Relaxed structures: P-3m1 Pr2O2S(0001) on P63/mmc MoSe2(0001)

3 cells of Pr2O2S(0001) on 4 of MoSe2(0001), with [01-10] along [11-20]; the film is strained by −4.4% and −4.4% in the plane and +4.2% along its normal. The learned potential PET-MAD placed the film on the substrate, for up to three pairs of terminations. DFT then relaxed up to 6 Å on each side of the interface, with the rest of the substrate held and the rest of the film rigid, and the same atoms of each slab alone.

The interface (16 Mo, 18 O, 18 Pr, 9 S and 32 Se atoms), relaxed in r2SCAN+rVV10:
93
Lattice="6.6199 0 0 -3.31 5.733 0 0 0 60.48" pbc="T T F"
Se 1.66 0.955 7.361
Se 4.97 0.955 7.361
Se 0.005 3.822 7.361
Se 3.315 3.822 7.361
Mo 0.003 1.91 9.016
Mo 3.313 1.91 9.016
Mo -1.652 4.777 9.016
Mo 1.658 4.777 9.016
Se 1.657 0.954 10.664
Se 4.967 0.954 10.664
Se 0.002 3.821 10.664
Se 3.312 3.821 10.664
Se 0 1.911 13.949
Se 3.31 1.911 13.949
Se -1.655 4.777 13.949
Se 1.655 4.777 13.949
Mo 1.655 0.956 15.609
Mo 4.965 0.956 15.609
Mo 0 3.822 15.609
Mo 3.31 3.822 15.609
Se 0 1.911 17.268
Se 3.31 1.911 17.268
Se -1.655 4.777 17.268
Se 1.655 4.777 17.268
Se 1.655 0.956 20.512
Se 4.965 0.956 20.512
Se 0 3.822 20.512
Se 3.31 3.822 20.512
Mo 0 1.911 22.172
Mo 3.31 1.911 22.172
Mo -1.655 4.777 22.172
Mo 1.655 4.777 22.172
Se 1.655 0.956 23.831
Se 4.965 0.956 23.831
Se 0 3.822 23.831
Se 3.31 3.822 23.831
Se -0.03 1.887 27.055
Se 3.287 1.884 27.055
Se 1.639 4.745 27.056
Se -1.673 4.758 27.057
Mo 1.628 0.937 28.712
Mo 4.937 0.922 28.71
Mo -0.021 3.799 28.711
Mo 3.298 3.793 28.713
Se -0.041 1.888 30.356
Se 3.285 1.883 30.374
Se 1.647 4.736 30.366
Se -1.67 4.766 30.37
O 4.044 3.605 33.342
O 0.734 5.534 33.344
O 0.75 1.702 33.361
Pr 5.151 1.703 34.021
Pr 1.844 3.617 34.015
Pr -1.467 5.52 34.01
S 2.945 1.702 36.004
S -0.366 3.614 36.004
S 2.945 5.523 36.004
Pr 0.738 1.702 37.987
Pr 4.047 3.613 37.988
Pr 0.737 5.524 37.987
O 5.151 1.702 38.675
O 1.841 3.613 38.675
O -1.469 5.524 38.675
O 0.736 1.703 40.471
O 4.046 3.614 40.471
O 0.736 5.526 40.471
Pr 5.15 1.703 41.156
Pr 1.84 3.614 41.156
Pr -1.47 5.525 41.156
S 2.944 1.702 43.148
S -0.366 3.614 43.148
S 2.944 5.524 43.148
Pr 0.737 1.702 45.141
Pr 4.047 3.612 45.141
Pr 0.737 5.524 45.141
O 5.151 1.702 45.826
O 1.841 3.613 45.826
O -1.469 5.524 45.826
O 0.736 1.703 47.621
O 4.046 3.614 47.621
O 0.736 5.526 47.621
Pr 5.147 1.702 48.333
Pr 1.837 3.613 48.333
Pr -1.473 5.524 48.333
S 2.941 1.702 50.354
S -0.369 3.613 50.354
S 2.941 5.524 50.354
Pr 0.733 1.699 52.383
Pr 4.043 3.61 52.383
Pr 0.733 5.521 52.383
O 5.147 1.697 53.059
O 1.837 3.608 53.059
O -1.473 5.519 53.059

The strained slab of P-3m1 Pr2O2S(0001) alone (18 O, 18 Pr and 9 S atoms), relaxed in r2SCAN+rVV10:
45
Lattice="6.6199 0 0 -3.31 5.733 0 0 0 33.6" pbc="T T F"
O 0.723 1.69 6.973
O 4.033 3.601 6.973
O 0.723 5.512 6.973
Pr 5.137 1.69 7.66
Pr 1.827 3.601 7.66
Pr -1.483 5.512 7.66
S 2.93 1.69 9.649
S -0.38 3.6 9.649
S 2.93 5.511 9.649
Pr 0.723 1.689 11.637
Pr 4.033 3.6 11.637
Pr 0.723 5.511 11.637
O 5.137 1.689 12.325
O 1.827 3.6 12.325
O -1.483 5.511 12.325
O 0.722 1.691 14.121
O 4.032 3.602 14.121
O 0.722 5.513 14.121
Pr 5.136 1.691 14.806
Pr 1.826 3.602 14.806
Pr -1.484 5.513 14.806
S 2.93 1.69 16.798
S -0.38 3.601 16.798
S 2.93 5.512 16.798
Pr 0.723 1.689 18.791
Pr 4.033 3.6 18.791
Pr 0.723 5.511 18.791
O 5.137 1.689 19.476
O 1.827 3.6 19.476
O -1.483 5.511 19.476
O 0.722 1.691 21.271
O 4.032 3.602 21.271
O 0.722 5.513 21.271
Pr 5.133 1.689 21.983
Pr 1.823 3.6 21.983
Pr -1.487 5.511 21.983
S 2.927 1.69 24.004
S -0.383 3.601 24.004
S 2.927 5.512 24.004
Pr 0.719 1.686 26.032
Pr 4.029 3.597 26.032
Pr 0.719 5.508 26.032
O 5.133 1.685 26.709
O 1.823 3.596 26.709
O -1.487 5.507 26.709
